Relaxed point defects in ZnBe2Se3 (Cc)

Each is one defect in a periodic cell, named by the atoms that it adds and removes. Nearby atoms may have rearranged, and its site needn't be the most stable one. Unless it was free, the lattice is the bulk crystal's, which may come from another functional.

Ga in place of one Zn atom (Be16GaSe24Zn7, charge -1), relaxed in r2SCAN:
48
Lattice="-5.3859 5.6612 6.1481 -5.3859 -5.6612 6.1481 7.6481 5.6612 6.1447" pbc="T T T"
Se 0.093 1.101 2.25
Zn -0.996 -0.88 3.017
Be -1.009 2.809 3.06
Se -4.46 0.919 5.335
Se -0.945 2.929 5.341
Se -4.123 -2.569 5.412
Se -0.972 -1.05 5.461
Se 2.228 4.555 5.497
Se -4.141 4.442 5.583
Zn -2.158 0.969 6.128
Be -5.381 -0.938 6.191
Be -5.367 2.758 6.2
Be 1.129 2.755 6.158
Be -2.074 4.663 6.192
Be 4.324 4.71 6.186
Se -2.02 -2.958 8.441
Se -5.48 -0.924 8.433
Se 1.213 2.705 8.429
Se -2.202 4.732 8.436
Se 4.302 4.736 8.419
Se -2.076 1.088 8.543
Se -5.302 2.69 8.456
Se 1.202 6.746 8.567
Zn -3.184 -0.968 9.221
Be -3.196 2.885 9.242
Zn 0.079 4.694 9.235
Be -3.259 6.616 9.193
Be 3.315 6.6 9.23
Be -6.444 0.942 9.258
Be 0.039 0.941 9.272
Be 3.362 2.896 9.282
Ga 2.255 0.925 10.981
Se -6.543 0.919 11.511
Se -0.25 0.929 11.529
Se -3.137 2.995 11.508
Se -3.263 6.592 11.473
Se 0.164 8.653 11.513
Se 0.142 4.554 11.656
Zn -4.244 0.974 12.289
Be -7.46 2.819 12.333
Be -4.271 4.75 12.292
Zn -0.964 6.632 12.278
Be -1.056 2.792 12.352
Se -4.358 4.723 14.547
Se -0.909 2.69 14.594
Se -0.892 6.743 14.701
Be -5.312 2.884 15.396
Zn -2.046 4.676 15.429

Ga in place of one Zn atom (Be16GaSe24Zn7, charge +1), relaxed in HSE06:
48
Lattice="-5.3859 5.6612 6.1481 -5.3859 -5.6612 6.1481 7.6481 5.6612 6.1447" pbc="T T T"
Se 0.067 1.078 2.409
Zn -1.074 -1.031 3.068
Se -4.415 0.925 5.338
Se -0.974 2.983 5.328
Se -4.238 -2.692 5.35
Se -0.995 -1.098 5.487
Se -4.255 4.583 5.483
Se 2.285 4.573 5.489
Ga -5.371 -4.688 6.149
Be 1.138 2.784 6.14
Zn -2.106 0.979 6.15
Be -5.409 2.758 6.179
Be -2.106 4.734 6.162
Be 4.382 4.678 6.179
Se -2.024 -2.985 8.416
Se -5.482 -0.921 8.41
Se -5.274 2.668 8.418
Se 1.228 2.679 8.398
Se -2.222 4.729 8.397
Se 4.277 4.73 8.418
Se -2.033 1.087 8.58
Se 1.212 6.754 8.564
Be -6.463 -2.748 9.226
Zn -3.17 -0.98 9.212
Be -6.454 0.943 9.229
Be 0.084 0.941 9.194
Be -3.168 2.877 9.234
Be 3.316 2.861 9.194
Zn 0.086 4.687 9.201
Be -3.163 6.594 9.216
Be 3.31 6.604 9.235
Se -6.54 0.923 11.474
Se -0.013 0.927 11.488
Se -3.08 2.979 11.487
Se -3.311 6.583 11.456
Se 0.164 8.637 11.488
Se 0.14 4.577 11.632
Zn -4.231 0.979 12.286
Be -7.474 2.76 12.324
Be -0.994 2.816 12.325
Be -4.262 4.709 12.291
Be 2.225 4.744 12.324
Zn -1.005 6.64 12.268
Se -4.361 4.73 14.539
Se -0.905 2.68 14.573
Se -0.914 6.754 14.7
Zn -2.058 4.698 15.309
Be -5.307 2.876 15.377

Ga in place of one Zn atom (Be16GaSe24Zn7, atomic moments summing to 0.7 μB), relaxed in HSE06:
48
Lattice="-5.3859 5.6612 6.1481 -5.3859 -5.6612 6.1481 7.6481 5.6612 6.1447" pbc="T T T"
Se 0.1 1.09 2.4
Zn -1.053 -0.977 3.058
Se -4.117 -2.573 5.332
Se -4.456 0.919 5.318
Se -0.938 2.957 5.337
Se -0.96 -1.069 5.489
Se -4.158 4.469 5.495
Se 2.239 4.544 5.488
Zn -2.147 0.981 6.113
Be -5.392 -0.934 6.165
Be -5.38 2.757 6.17
Be 1.147 2.751 6.166
Be -2.082 4.689 6.17
Be 4.331 4.696 6.15
Se -2.013 -2.977 8.422
Se -5.488 -0.926 8.407
Se -5.291 2.675 8.422
Se 1.237 2.665 8.434
Se -2.213 4.73 8.41
Se 4.287 4.741 8.391
Se -2.072 1.095 8.539
Se 1.204 6.753 8.557
Be -6.432 -2.785 9.226
Zn -3.181 -0.978 9.21
Be -6.453 0.94 9.242
Be 0.027 0.939 9.218
Be -3.189 2.884 9.231
Be 3.353 2.893 9.231
Zn 0.093 4.677 9.218
Be -3.175 6.603 9.226
Be 3.309 6.604 9.217
Se -0.212 0.912 11.448
Se -6.545 0.918 11.486
Se -3.118 2.996 11.487
Se -3.264 6.582 11.477
Se 0.169 8.651 11.496
Se 0.148 4.548 11.646
Ga 2.257 0.983 12.154
Zn -4.238 0.975 12.274
Be -7.45 2.798 12.318
Be -1.039 2.785 12.306
Be -4.247 4.736 12.307
Zn -0.961 6.634 12.29
Se -0.896 2.671 14.559
Se -4.351 4.742 14.562
Se -0.914 6.751 14.723
Be -5.302 2.884 15.387
Zn -2.04 4.676 15.362

Ga in place of one Zn atom (Be16GaSe24Zn7, charge -1), relaxed in HSE06:
48
Lattice="-5.3859 5.6612 6.1481 -5.3859 -5.6612 6.1481 7.6481 5.6612 6.1447" pbc="T T T"
Se 0.104 1.118 2.223
Zn -0.993 -0.867 3.011
Be -1.002 2.804 3.062
Se -4.471 0.913 5.33
Se -0.933 2.944 5.339
Se -4.109 -2.549 5.408
Se -0.965 -1.063 5.467
Se 2.23 4.544 5.497
Se -4.131 4.426 5.587
Zn -2.154 0.976 6.118
Be -5.385 -0.937 6.194
Be -5.364 2.752 6.198
Be 1.133 2.752 6.164
Be -2.073 4.66 6.199
Be 4.317 4.704 6.19
Se -2.017 -2.977 8.44
Se -5.494 -0.927 8.432
Se 1.225 2.681 8.432
Se -2.216 4.735 8.438
Se 4.296 4.743 8.419
Se -2.074 1.099 8.545
Se -5.301 2.686 8.451
Se 1.204 6.753 8.572
Zn -3.185 -0.975 9.212
Be -3.198 2.887 9.24
Zn 0.083 4.68 9.234
Be -3.268 6.617 9.2
Be 3.312 6.603 9.231
Be -6.443 0.943 9.258
Be 0.03 0.94 9.275
Be 3.367 2.905 9.281
Ga 2.253 0.928 10.982
Se -6.559 0.915 11.507
Se -0.277 0.927 11.531
Se -3.136 3.007 11.501
Se -3.273 6.589 11.475
Se 0.171 8.668 11.507
Se 0.144 4.548 11.666
Zn -4.247 0.978 12.285
Be -7.453 2.815 12.337
Be -4.271 4.748 12.302
Zn -0.965 6.644 12.28
Be -1.061 2.796 12.354
Se -0.894 2.673 14.59
Se -4.366 4.728 14.554
Se -0.889 6.755 14.716
Be -5.312 2.887 15.395
Zn -2.04 4.669 15.422

Rh in place of one Zn atom (Be16RhSe24Zn7, charge +1, atomic moments summing to 1.6 μB), relaxed in r2SCAN:
48
Lattice="-5.3859 5.6612 6.1481 -5.3859 -5.6612 6.1481 7.6481 5.6612 6.1447" pbc="T T T"
Se 0.103 1.082 2.369
Zn -1.06 -1.005 3.036
Se -4.421 0.921 5.34
Se -0.97 2.947 5.317
Se -4.227 -2.686 5.395
Se -0.988 -1.066 5.46
Se -4.242 4.564 5.521
Se 2.257 4.576 5.485
Zn -2.125 0.972 6.143
Be 1.137 2.78 6.147
Be -2.096 4.72 6.148
Be -5.404 -0.922 6.169
Be -5.393 2.755 6.167
Be 4.363 4.679 6.168
Se -2.013 -2.957 8.41
Se -5.471 -0.916 8.408
Se -5.283 2.682 8.418
Se 1.224 2.686 8.414
Se -2.195 4.72 8.394
Se 4.287 4.729 8.425
Se -2.042 1.075 8.569
Se 1.208 6.742 8.559
Be -6.46 -2.746 9.202
Zn -3.174 -0.977 9.219
Be -6.45 0.945 9.23
Be 0.08 0.939 9.2
Be -3.174 2.876 9.233
Be 3.318 2.85 9.219
Zn 0.097 4.687 9.215
Be -3.122 6.598 9.188
Be 3.315 6.602 9.241
Se -3.303 6.587 11.448
Se -6.537 0.924 11.475
Se -0.082 0.923 11.505
Se -3.107 2.971 11.489
Se 0.159 8.628 11.495
Se 0.136 4.582 11.633
Zn -4.239 0.973 12.29
Rh 2.245 0.963 12.286
Be -7.473 2.777 12.309
Be -1.016 2.818 12.319
Be -4.255 4.718 12.288
Zn -0.998 6.634 12.267
Se -0.916 2.696 14.583
Se -4.345 4.735 14.551
Se -0.926 6.74 14.699
Be -5.3 2.875 15.382
Zn -2.059 4.706 15.36

Rh in place of one Zn atom (Be16RhSe24Zn7, charge +3), loosely relaxed in r2SCAN:
48
Lattice="-5.3859 5.6612 6.1481 -5.3859 -5.6612 6.1481 7.6481 5.6612 6.1447" pbc="T T T"
Se 0.114 1.066 2.45
Zn -1.086 -1.065 3.068
Se -4.416 0.927 5.343
Se -1.008 2.986 5.338
Se -4.27 -2.804 5.382
Se -1.029 -1.083 5.479
Se 2.266 4.599 5.483
Se -4.289 4.721 5.513
Zn -2.121 0.981 6.147
Be 1.142 2.805 6.145
Be 4.374 4.643 6.19
Be -2.054 4.801 6.181
Se -2.015 -2.961 8.426
Se -5.457 -0.925 8.407
Se -5.256 2.695 8.414
Se 1.22 2.7 8.398
Se -2.19 4.722 8.405
Se 4.277 4.722 8.452
Se -2.033 1.073 8.581
Se 1.208 6.745 8.561
Be 0.106 0.939 9.111
Be -6.484 -2.695 9.237
Zn -3.162 -0.976 9.218
Be -6.416 0.948 9.196
Be 3.306 2.81 9.153
Be -3.151 2.874 9.238
Zn 0.109 4.696 9.208
Be -3.054 6.586 9.232
Be 3.314 6.604 9.246
Se -0.047 0.929 11.449
Se -6.505 0.933 11.451
Se -3.092 2.968 11.489
Se -3.324 6.59 11.468
Se 0.161 8.634 11.498
Se 0.128 4.595 11.632
Zn -4.217 0.987 12.297
Be -7.434 2.719 12.345
Be -1.008 2.864 12.344
Be -4.253 4.705 12.285
Be 2.217 4.757 12.326
Zn -0.999 6.643 12.252
Be 2.229 8.415 12.328
Rh 2.164 0.984 12.388
Se -4.345 4.72 14.54
Se -0.917 2.702 14.607
Se -0.9 6.737 14.681
Zn -2.06 4.732 15.292
Be -5.293 2.87 15.38

Rh in place of one Zn atom (Be16RhSe24Zn7, charge -1, atomic moments summing to 1.7 μB), relaxed in r2SCAN:
48
Lattice="-5.3859 5.6612 6.1481 -5.3859 -5.6612 6.1481 7.6481 5.6612 6.1447" pbc="T T T"
Se 0.085 1.092 2.338
Zn -1.024 -0.92 3.036
Se -4.214 -2.541 5.335
Se -4.425 0.916 5.333
Se -0.949 2.956 5.341
Se -0.973 -1.082 5.475
Se -4.232 4.413 5.5
Se 2.262 4.584 5.487
Rh -5.176 -4.703 5.975
Zn -2.118 0.966 6.121
Be 4.407 4.762 6.128
Be -2.156 -2.851 6.153
Be -5.386 2.73 6.17
Be 1.143 2.778 6.166
Be -2.157 4.668 6.163
Se -2.045 -2.97 8.423
Se -5.494 -0.921 8.417
Se -5.313 2.681 8.439
Se 1.224 2.694 8.426
Se -2.235 4.732 8.419
Se 4.312 4.751 8.379
Se -2.062 1.077 8.546
Se 1.198 6.74 8.556
Be -6.422 -2.821 9.213
Zn -3.196 -0.973 9.215
Be -6.478 0.94 9.249
Be -3.198 2.867 9.237
Zn 0.065 4.686 9.222
Be -3.238 6.61 9.226
Be 3.329 6.604 9.221
Be 0.056 0.946 9.262
Be 3.335 2.919 9.259
Se -6.587 0.915 11.497
Se 0.019 0.925 11.48
Se -3.105 2.959 11.498
Se -3.276 6.584 11.491
Se 0.153 8.63 11.491
Se 0.127 4.585 11.639
Zn -4.282 0.97 12.277
Be -0.964 2.741 12.287
Be -4.256 4.716 12.31
Be 2.251 4.741 12.303
Zn -0.99 6.645 12.308
Se -0.895 2.68 14.548
Se -4.345 4.739 14.562
Se -0.954 6.742 14.735
Be -5.32 2.88 15.38
Zn -2.056 4.659 15.41

Rh in place of one Zn atom (Be16RhSe24Zn7, charge -3), loosely relaxed in r2SCAN:
48
Lattice="-5.3859 5.6612 6.1481 -5.3859 -5.6612 6.1481 7.6481 5.6612 6.1447" pbc="T T T"
Se 0.092 1.093 2.414
Be -1.014 2.83 3.077
Zn -1.01 -0.877 3.174
Se -4.219 -2.399 5.188
Se -4.389 0.985 5.334
Se -0.915 2.942 5.36
Se -4.189 4.529 5.525
Se 2.296 4.619 5.469
Se -0.931 -1.11 5.552
Rh -4.906 -4.542 6.104
Zn -2.049 0.914 6.097
Be 4.468 4.841 6.099
Be -5.313 2.828 6.164
Be 1.166 2.805 6.151
Be -2.123 4.642 6.15
Se 4.351 4.786 8.338
Se -2.054 -3.032 8.444
Se -5.476 -0.916 8.396
Se 1.227 2.713 8.394
Se -2.213 4.721 8.438
Se -5.301 2.707 8.453
Se -2.05 1.075 8.553
Se 1.222 6.747 8.563
Zn -3.17 -1.007 9.178
Be -3.188 2.865 9.245
Be 3.329 2.944 9.223
Zn 0.079 4.687 9.226
Be 3.37 6.626 9.219
Be -6.455 0.943 9.252
Be 0.077 0.958 9.284
Be -3.249 6.608 9.283
Se -6.548 0.856 11.495
Se 0.111 0.974 11.476
Se -3.072 2.973 11.511
Se -3.241 6.608 11.524
Se 0.192 8.669 11.488
Se 0.129 4.629 11.639
Zn -4.27 0.998 12.275
Be -0.916 2.744 12.286
Be -4.257 4.761 12.309
Be 2.26 4.764 12.268
Zn -0.958 6.69 12.315
Be -8.311 1.906 12.478
Se -0.879 2.721 14.551
Se -4.325 4.746 14.579
Se -0.922 6.774 14.726
Be -5.32 2.883 15.373
Zn -2.045 4.724 15.478

Rh in place of one Zn atom (Be16RhSe24Zn7, charge -2, atomic moments summing to 0.8 μB), loosely relaxed in r2SCAN:
48
Lattice="-5.3859 5.6612 6.1481 -5.3859 -5.6612 6.1481 7.6481 5.6612 6.1447" pbc="T T T"
Se 0.128 1.102 2.371
Zn -0.993 -0.889 3.126
Se -4.214 -2.358 5.238
Se -4.391 0.99 5.336
Se -0.911 2.918 5.335
Se -0.926 -1.099 5.504
Se -4.177 4.483 5.54
Se 2.287 4.616 5.469
Rh -4.882 -4.557 6.045
Zn -2.049 0.903 6.105
Be 4.445 4.823 6.109
Be -5.349 2.795 6.179
Be 1.169 2.801 6.153
Be -2.094 4.623 6.151
Se -2.054 -3.031 8.434
Se -5.478 -0.896 8.404
Se 1.223 2.718 8.407
Se -2.201 4.713 8.431
Se 4.347 4.794 8.359
Se -5.305 2.693 8.45
Se -2.049 1.074 8.552
Se 1.219 6.754 8.567
Be -6.39 -2.806 9.212
Zn -3.167 -1.004 9.181
Be -3.185 2.86 9.244
Be 3.326 2.972 9.223
Zn 0.082 4.699 9.235
Be 3.357 6.63 9.226
Be -6.471 0.949 9.269
Be 0.069 0.952 9.271
Be -3.213 6.599 9.286
Se -6.55 0.854 11.506
Se 0.082 0.968 11.477
Se -3.076 2.97 11.507
Se -3.243 6.608 11.52
Se 0.176 8.659 11.499
Se 0.118 4.634 11.649
Zn -4.262 0.999 12.287
Be -0.936 2.754 12.289
Be -4.257 4.758 12.295
Be 2.234 4.818 12.289
Zn -0.976 6.688 12.332
Be -8.251 1.95 12.491
Se -0.877 2.716 14.563
Se -4.325 4.739 14.571
Se -0.944 6.776 14.754
Be -5.319 2.883 15.374
Zn -2.042 4.69 15.453

Rh in place of one Zn atom (Be16RhSe24Zn7, atomic moments summing to 0.8 μB), loosely relaxed in r2SCAN:
48
Lattice="-5.3859 5.6612 6.1481 -5.3859 -5.6612 6.1481 7.6481 5.6612 6.1447" pbc="T T T"
Se 0.148 1.088 2.266
Zn -1.012 -0.939 2.998
Se -4.403 0.919 5.326
Se -0.953 2.941 5.3
Se -4.279 -2.494 5.396
Se -0.978 -1.076 5.436
Se -4.29 4.361 5.548
Se 2.275 4.605 5.486
Rh -5.074 -4.707 5.952
Zn -2.099 0.963 6.134
Be 1.15 2.794 6.149
Be 4.421 4.74 6.139
Be -2.15 -2.836 6.172
Be -2.156 4.653 6.166
Se -2.031 -2.952 8.425
Se -5.491 -0.891 8.427
Se 1.213 2.71 8.412
Se -2.211 4.708 8.411
Se 4.314 4.75 8.4
Se -5.317 2.655 8.453
Se -2.044 1.079 8.554
Se 1.203 6.746 8.554
Be -6.418 -2.788 9.166
Zn -3.186 -0.96 9.222
Be 0.077 0.942 9.222
Be -3.191 2.857 9.24
Zn 0.078 4.7 9.231
Be -3.168 6.598 9.202
Be 3.324 6.605 9.217
Be -6.5 0.941 9.281
Be 3.298 2.922 9.254
Se -6.616 0.916 11.516
Se 0.074 0.927 11.463
Se -3.091 2.94 11.494
Se -3.314 6.583 11.458
Se 0.131 8.599 11.511
Se 0.107 4.613 11.65
Zn -4.292 0.972 12.281
Be -0.952 2.763 12.293
Be -4.251 4.699 12.293
Be 2.204 4.821 12.334
Zn -1.051 6.636 12.328
Be 2.21 8.317 12.345
Se -4.349 4.723 14.547
Se -0.895 2.687 14.563
Se -0.978 6.743 14.767
Be -5.314 2.873 15.391
Zn -2.079 4.652 15.412

Rh in place of one Zn atom (Be16RhSe24Zn7, charge +2, atomic moments summing to 0.8 μB), loosely relaxed in r2SCAN:
48
Lattice="-5.3859 5.6612 6.1481 -5.3859 -5.6612 6.1481 7.6481 5.6612 6.1447" pbc="T T T"
Se 0.096 1.083 2.39
Zn -1.059 -1.026 3.048
Se -4.399 0.92 5.336
Se -0.988 2.967 5.324
Se -4.296 -2.668 5.395
Se -1.008 -1.093 5.462
Se -4.309 4.549 5.512
Se 2.279 4.602 5.479
Zn -2.1 0.966 6.148
Be 1.148 2.803 6.14
Rh -5.383 -4.7 6.153
Be -5.416 2.708 6.184
Be -2.097 4.74 6.161
Be 4.397 4.662 6.179
Se -2.023 -2.967 8.417
Se -5.469 -0.907 8.415
Se -5.279 2.673 8.429
Se 1.224 2.706 8.396
Se -2.199 4.715 8.392
Se 4.296 4.727 8.43
Se -2.024 1.073 8.584
Se 1.205 6.745 8.563
Be 0.118 0.937 9.137
Be -6.466 -2.717 9.215
Zn -3.17 -0.975 9.215
Be -6.453 0.944 9.229
Be 3.305 2.849 9.192
Be -3.164 2.869 9.235
Zn 0.093 4.698 9.216
Be -3.095 6.583 9.205
Be 3.317 6.6 9.232
Se -3.332 6.587 11.449
Se -6.546 0.924 11.476
Se -0.001 0.932 11.465
Se -3.086 2.95 11.486
Se 0.152 8.611 11.501
Se 0.122 4.603 11.634
Zn -4.244 0.978 12.298
Be -7.473 2.752 12.332
Be -0.988 2.841 12.335
Be -4.248 4.697 12.279
Be 2.217 4.787 12.328
Zn -1.029 6.635 12.271
Se -4.347 4.716 14.532
Se -0.911 2.697 14.591
Se -0.932 6.743 14.699
Zn -2.069 4.709 15.315
Be -5.306 2.868 15.385

Rh in place of one Zn atom (Be16RhSe24Zn7, charge +2, atomic moments summing to 0.8 μB), loosely relaxed in HSE06:
48
Lattice="-5.3859 5.6612 6.1481 -5.3859 -5.6612 6.1481 7.6481 5.6612 6.1447" pbc="T T T"
Se 0.094 1.094 2.368
Zn -1.061 -1.041 3.046
Se -4.413 0.92 5.338
Se 2.036 0.925 5.284
Se -0.984 2.981 5.316
Se -4.305 -2.668 5.399
Se -1.005 -1.106 5.471
Se -4.316 4.546 5.533
Se 2.291 4.592 5.484
Rh -5.365 -4.699 6.146
Be 1.148 2.802 6.134
Zn -2.105 0.971 6.154
Be -2.102 4.742 6.161
Be 4.4 4.66 6.185
Se -2.016 -2.976 8.415
Se -5.48 -0.902 8.41
Se -5.266 2.656 8.425
Se 1.229 2.692 8.388
Se -2.212 4.714 8.387
Se 4.283 4.73 8.431
Se -2.009 1.082 8.601
Se 1.211 6.756 8.569
Be 0.127 0.937 9.146
Be -6.466 -2.713 9.209
Zn -3.171 -0.977 9.211
Be -6.456 0.946 9.231
Be -3.159 2.87 9.238
Be 3.302 2.851 9.191
Zn 0.092 4.695 9.207
Be -3.1 6.584 9.192
Be 3.313 6.601 9.238
Se -6.56 0.924 11.472
Se 0.021 0.932 11.481
Se -3.077 2.961 11.486
Se 0.156 8.622 11.494
Se 0.127 4.595 11.636
Zn -4.247 0.979 12.296
Be -7.476 2.748 12.336
Be -0.983 2.84 12.339
Be -4.251 4.697 12.279
Be 2.211 4.787 12.331
Zn -1.033 6.642 12.269
Be 2.226 8.368 12.332
Se -4.355 4.72 14.528
Se -0.906 2.684 14.59
Se -0.927 6.755 14.709
Zn -2.067 4.707 15.321
Be -5.303 2.873 15.382

Rh in place of one Zn atom (Be16RhSe24Zn7, charge +1, atomic moments summing to 1.6 μB), relaxed in HSE06:
48
Lattice="-5.3859 5.6612 6.1481 -5.3859 -5.6612 6.1481 7.6481 5.6612 6.1447" pbc="T T T"
Se 0.119 1.096 2.339
Zn -1.058 -1.013 3.034
Se -4.428 0.921 5.336
Se -0.965 2.954 5.304
Se -4.231 -2.676 5.409
Se -0.984 -1.08 5.463
Se -4.246 4.554 5.542
Se 2.266 4.567 5.492
Zn -2.124 0.974 6.146
Be 1.137 2.778 6.145
Be -2.099 4.716 6.148
Be -5.398 2.746 6.172
Be 4.364 4.677 6.176
Se -2.004 -2.969 8.41
Se -5.48 -0.908 8.406
Se -5.274 2.666 8.418
Se 1.228 2.673 8.411
Se -2.201 4.719 8.388
Se 4.277 4.728 8.43
Se -2.036 1.087 8.578
Se 1.213 6.755 8.565
Be -6.457 -2.741 9.191
Zn -3.173 -0.979 9.217
Be -6.456 0.947 9.234
Be 0.078 0.937 9.203
Be -3.171 2.88 9.236
Be 3.314 2.851 9.225
Zn 0.099 4.686 9.214
Be -3.119 6.595 9.184
Be 3.31 6.603 9.241
Se -3.318 6.587 11.436
Se -6.551 0.924 11.473
Se -0.079 0.922 11.509
Se -3.1 2.98 11.487
Se 0.162 8.637 11.494
Se 0.14 4.572 11.641
Zn -4.244 0.978 12.287
Rh 2.258 0.965 12.266
Be -7.473 2.774 12.315
Be -1.014 2.815 12.324
Be -4.257 4.717 12.286
Be 2.236 4.747 12.319
Zn -1.001 6.637 12.266
Se -4.356 4.736 14.544
Se -0.911 2.685 14.584
Se -0.922 6.753 14.707
Be -5.297 2.88 15.385
Zn -2.062 4.706 15.357

Rh in place of one Zn atom (Be16RhSe24Zn7, atomic moments summing to 0.8 μB), relaxed in HSE06:
48
Lattice="-5.3859 5.6612 6.1481 -5.3859 -5.6612 6.1481 7.6481 5.6612 6.1447" pbc="T T T"
Se 0.159 1.1 2.233
Zn -1.009 -0.936 2.992
Se -4.419 0.919 5.326
Se -0.951 2.956 5.29
Se -4.293 -2.498 5.406
Se -0.976 -1.09 5.443
Se 2.287 4.593 5.49
Se -4.299 4.365 5.566
Rh -5.054 -4.709 5.939
Zn -2.104 0.969 6.132
Be 1.147 2.794 6.147
Be 4.426 4.751 6.141
Be -2.158 -2.837 6.169
Be -2.164 4.652 6.165
Se -2.025 -2.966 8.418
Se -5.505 -0.889 8.426
Se 1.22 2.693 8.409
Se -2.226 4.71 8.405
Se 4.301 4.75 8.401
Se -5.312 2.643 8.45
Se -2.036 1.091 8.563
Se 1.204 6.757 8.565
Be -6.411 -2.794 9.157
Zn -3.185 -0.964 9.214
Be 0.076 0.941 9.24
Be -3.19 2.861 9.242
Zn 0.076 4.691 9.224
Be -3.178 6.599 9.2
Be 3.319 6.605 9.219
Be -6.504 0.942 9.286
Be 3.298 2.925 9.261
Se -6.624 0.917 11.517
Se 0.101 0.926 11.476
Se -3.08 2.952 11.493
Se -3.325 6.585 11.454
Se 0.135 8.615 11.506
Se 0.111 4.598 11.655
Zn -4.285 0.974 12.285
Be -0.944 2.749 12.292
Be -4.254 4.699 12.294
Be 2.197 4.819 12.34
Zn -1.048 6.641 12.325
Be 2.205 8.319 12.347
Se -4.359 4.727 14.545
Se -0.889 2.673 14.56
Se -0.973 6.755 14.773
Be -5.316 2.879 15.39
Zn -2.076 4.647 15.413

Rh in place of one Zn atom (Be16RhSe24Zn7, charge -1, atomic moments summing to 1.7 μB), relaxed in HSE06:
48
Lattice="-5.3859 5.6612 6.1481 -5.3859 -5.6612 6.1481 7.6481 5.6612 6.1447" pbc="T T T"
Se 0.091 1.106 2.343
Zn -1.023 -0.925 3.027
Se -4.214 -2.543 5.33
Se -4.434 0.91 5.327
Se -0.939 2.965 5.338
Se -0.972 -1.083 5.479
Se -4.234 4.417 5.505
Se 2.267 4.58 5.491
Rh -5.181 -4.699 5.985
Be -2.155 -2.85 6.144
Zn -2.124 0.975 6.126
Be 4.403 4.761 6.136
Be -5.381 2.727 6.165
Be 1.15 2.777 6.164
Be -2.162 4.661 6.162
Se -2.033 -2.977 8.41
Se -5.505 -0.914 8.412
Se -5.309 2.663 8.43
Se 1.228 2.686 8.422
Se -2.242 4.732 8.414
Se 4.299 4.753 8.385
Se -2.055 1.089 8.562
Se 1.196 6.748 8.56
Be -6.418 -2.813 9.212
Zn -3.196 -0.977 9.209
Be -3.201 2.872 9.233
Zn 0.063 4.679 9.225
Be -3.235 6.614 9.22
Be 3.321 6.608 9.219
Be -6.479 0.941 9.26
Be 0.056 0.948 9.268
Be 3.336 2.917 9.257
Se -6.594 0.909 11.505
Se 0.02 0.917 11.484
Se -3.089 2.973 11.49
Se -3.299 6.576 11.479
Se 0.16 8.643 11.495
Se 0.13 4.573 11.651
Zn -4.273 0.98 12.275
Be -0.959 2.732 12.289
Be -4.259 4.709 12.313
Be 2.249 4.736 12.302
Zn -0.996 6.644 12.3
Se -0.889 2.672 14.55
Se -4.36 4.737 14.563
Se -0.942 6.751 14.735
Be -5.319 2.881 15.387
Zn -2.054 4.66 15.405

Rh in place of one Zn atom (Be16RhSe24Zn7, charge -2, atomic moments summing to 0.8 μB), relaxed in HSE06:
48
Lattice="-5.3859 5.6612 6.1481 -5.3859 -5.6612 6.1481 7.6481 5.6612 6.1447" pbc="T T T"
Se 0.143 1.117 2.35
Zn -0.985 -0.882 3.129
Se -4.212 -2.361 5.239
Se -4.4 0.988 5.336
Se -0.911 2.933 5.329
Se -0.931 -1.131 5.517
Se 2.297 4.606 5.479
Se -4.182 4.494 5.556
Rh -4.878 -4.551 6.044
Zn -2.042 0.9 6.103
Be 4.447 4.83 6.113
Be -5.347 2.799 6.179
Be 1.165 2.803 6.154
Be -2.1 4.626 6.151
Se -2.054 -3.041 8.432
Se -5.488 -0.902 8.399
Se -5.302 2.688 8.448
Se 1.227 2.698 8.405
Se -2.219 4.718 8.425
Se 4.34 4.79 8.361
Se -2.042 1.087 8.558
Se 1.222 6.764 8.57
Be -6.385 -2.814 9.208
Zn -3.17 -1.001 9.181
Be -3.184 2.865 9.245
Be 3.325 2.972 9.226
Zn 0.079 4.689 9.227
Be 3.352 6.628 9.227
Be -6.468 0.947 9.264
Be 0.067 0.95 9.285
Be -3.218 6.602 9.292
Se -6.559 0.852 11.498
Se 0.099 0.966 11.489
Se -3.07 2.987 11.504
Se -3.255 6.609 11.524
Se 0.183 8.678 11.492
Se 0.123 4.614 11.653
Zn -4.258 1.005 12.281
Be -0.935 2.743 12.289
Be -4.267 4.759 12.292
Be 2.232 4.812 12.288
Zn -0.969 6.692 12.325
Be -8.248 1.945 12.491
Se -0.874 2.703 14.562
Se -4.342 4.743 14.565
Se -0.935 6.788 14.757
Be -5.32 2.886 15.372
Zn -2.047 4.692 15.453

Rh in place of one Zn atom (Be16RhSe24Zn7, charge -3), relaxed in HSE06:
48
Lattice="-5.3859 5.6612 6.1481 -5.3859 -5.6612 6.1481 7.6481 5.6612 6.1447" pbc="T T T"
Se 0.103 1.111 2.395
Be -1.01 2.83 3.075
Zn -1 -0.874 3.167
Se -4.227 -2.415 5.183
Se -4.393 0.98 5.334
Se -0.92 2.956 5.356
Se -4.193 4.542 5.54
Se 2.307 4.61 5.478
Se -0.94 -1.147 5.558
Rh -4.905 -4.543 6.112
Zn -2.037 0.907 6.099
Be 4.47 4.846 6.106
Be -5.307 2.829 6.162
Be 1.16 2.808 6.152
Be -2.129 4.654 6.151
Se 4.343 4.788 8.344
Se -2.048 -3.047 8.437
Se -5.482 -0.922 8.39
Se -5.298 2.699 8.448
Se 1.226 2.695 8.394
Se -2.232 4.729 8.431
Se -2.045 1.087 8.565
Se 1.225 6.763 8.569
Zn -3.167 -1.014 9.175
Be -3.188 2.872 9.244
Be 3.328 2.946 9.218
Zn 0.074 4.684 9.215
Be 3.366 6.629 9.221
Be -6.45 0.939 9.25
Be 0.075 0.953 9.297
Be -3.254 6.612 9.284
Se -6.554 0.862 11.489
Se 0.127 0.974 11.49
Se -3.067 2.99 11.505
Se -3.249 6.611 11.531
Se 0.204 8.688 11.486
Se 0.135 4.608 11.639
Zn -4.262 1.004 12.275
Be -0.916 2.735 12.289
Be -4.27 4.763 12.303
Be 2.261 4.755 12.263
Zn -0.948 6.694 12.309
Be -8.322 1.888 12.48
Se -0.877 2.714 14.553
Se -4.339 4.747 14.571
Se -0.911 6.785 14.732
Be -5.324 2.889 15.376
Zn -2.049 4.732 15.48
